Relaxed structures: La0.5Bi0.5YO3/BaZrO3 on BaZrO3(001)

Each layer is strained to the substrate's lattice, and an alloy is one ordered cell. In a superlattice, the layers' middles were held while the interfaces relaxed.

Bulk La0.5Bi0.5YO3, strained in its (001) plane, started from a⁻a⁻c⁺ tilts (La0.5Bi0.5YO3), relaxed in r2SCAN:
{"group": "P2_1/m", "cell": {"a": 5.947, "b": 8.532, "c": 5.947, "beta": 90.0}, "sites": [["Bi", "2e", 0.0135, 0.25, 0.5264], ["La", "2e", 0.4951, 0.25, 0.0425], ["O", "2e", 0.1253, 0.75, 0.0447], ["O", "2e", 0.3571, 0.75, 0.5517], ["O", "4f", 0.1862, 0.078, 0.3137], ["O", "4f", 0.3259, 0.0543, 0.8213], ["Y", "2a", 0, 0, 0], ["Y", "2d", 0.5, 0, 0.5]]}

Bulk La0.5Bi0.5YO3, strained in its (001) plane, started from a⁻a⁻c⁻ tilts (La0.5Bi0.5YO3), relaxed in r2SCAN:
{"group": "Pmma", "cell": {"a": 8.67, "b": 5.947, "c": 5.947}, "sites": [["Bi", "2f", 0.25, 0.5, 0.0509], ["La", "2e", 0.25, 0, 0.4773], ["O", "2e", 0.25, 0, 0.8608], ["O", "2f", 0.25, 0.5, 0.6419], ["O", "8l", 0.0841, 0.2501, 0.2508], ["Y", "2a", 0, 0, 0], ["Y", "2d", 0, 0.5, 0.5]]}

A superlattice of the two layers (11 Ba, 6 Bi, 7 La, 72 O, 13 Y and 11 Zr atoms), relaxed in r2SCAN:
120
Lattice="5.947 0 0 0 5.947 0 0 0 50.8579" pbc="T T T"
O 4.125 1.051 0.133
O 4.942 4.091 0.12
O 0.18 0.031 2.052
O 2.784 2.986 2.136
Ba 0.009 2.917 2.183
Ba 2.951 5.914 2.169
O 4.492 1.499 4.143
O 4.429 4.477 4.133
Zr 2.961 2.954 4.205
Zr 0.009 5.925 4.198
O 1.531 1.417 4.291
O 1.431 4.398 4.293
O 3.023 2.973 6.313
Ba 5.942 2.962 6.322
Ba 2.977 5.936 6.32
O 5.891 5.943 6.3
Zr 0 0 8.411
O 1.487 1.487 8.405
O 4.46 1.487 8.416
Zr 2.974 2.974 8.411
O 1.487 4.46 8.405
O 4.46 4.46 8.416
O 0.007 0 10.513
Ba 2.973 0 10.513
Ba 0 2.973 10.513
O 2.966 2.973 10.513
Zr 0 0 12.616
O 1.487 1.487 12.621
O 4.46 1.487 12.611
Zr 2.974 2.974 12.616
O 1.487 4.46 12.621
O 4.46 4.46 12.611
Ba 2.974 0 14.718
O 5.94 0 14.718
Ba 0 2.974 14.718
O 2.981 2.974 14.718
O 1.504 1.467 16.746
O 1.463 4.439 16.739
Zr 2.954 2.977 16.824
Zr 0.015 5.946 16.826
O 4.476 1.505 16.89
O 4.442 4.475 16.883
Ba 2.97 0.015 18.913
O 2.765 2.984 18.924
Ba 5.939 2.968 18.875
O 0.191 5.941 18.927
O 4.419 1.439 20.775
O 4.56 4.384 20.77
Zr 5.909 0.036 21.039
Zr 3.018 3.033 21.029
O 1.473 1.523 21.255
O 1.631 4.61 21.309
O 3.39 2.767 23.038
Ba 0.052 3.102 23.059
O 5.361 5.877 23.055
La 2.931 0.272 23.154
O 1.345 1.647 24.666
O 1.945 4.827 24.719
Y 2.957 2.947 25.26
Y 0.08 5.943 25.279
O 4.075 1.03 25.624
O 4.915 4.021 25.845
La 3.04 5.711 27.35
O 0.78 0.226 27.413
Bi 5.882 2.825 27.382
O 2.127 3.309 27.393
O 4.822 4.107 28.808
O 4.015 1.073 29.023
Y 0.009 0.002 29.524
Y 2.978 2.983 29.521
O 1.926 4.87 30.025
O 1.115 1.866 30.192
La 2.943 0.255 31.666
O 3.831 2.666 31.653
Bi 0.091 3.134 31.662
O 5.199 5.681 31.656
O 1.108 1.866 33.129
O 1.938 4.884 33.33
Y 0 0 33.794
Y 2.974 2.974 33.794
O 4.009 1.063 34.258
O 4.839 4.081 34.459
O 0.745 0.266 35.927
Bi 5.867 2.816 35.927
O 2.124 3.281 35.927
La 3.003 5.694 35.927
O 4.839 4.081 37.395
O 4.009 1.063 37.596
Y 0 0 38.06
Y 2.974 2.974 38.06
O 1.938 4.884 38.524
O 1.108 1.866 38.725
La 2.944 0.253 40.193
O 3.823 2.666 40.193
Bi 0.08 3.131 40.193
O 5.202 5.681 40.193
O 1.114 1.865 41.652
O 1.936 4.884 41.851
Y 0.011 0.01 42.33
Y 2.966 2.977 42.328
O 4.024 1.08 42.804
O 4.831 4.098 42.996
O 0.773 0.276 44.458
Bi 5.843 2.839 44.464
O 2.108 3.295 44.453
La 3.034 5.699 44.475
O 4.841 4.112 45.925
O 4.044 1.078 46.138
Y 0.047 0.029 46.582
Y 2.945 2.974 46.58
O 1.977 4.907 47.055
O 1.19 1.819 47.365
La 2.935 0.281 48.717
O 3.797 2.695 48.67
O 5.304 5.72 48.744
Bi 0.017 3.153 48.869
O 1.086 1.769 50.36
O 1.773 4.875 50.429
Y 3.019 3.023 50.8
Zr 5.858 5.938 50.773
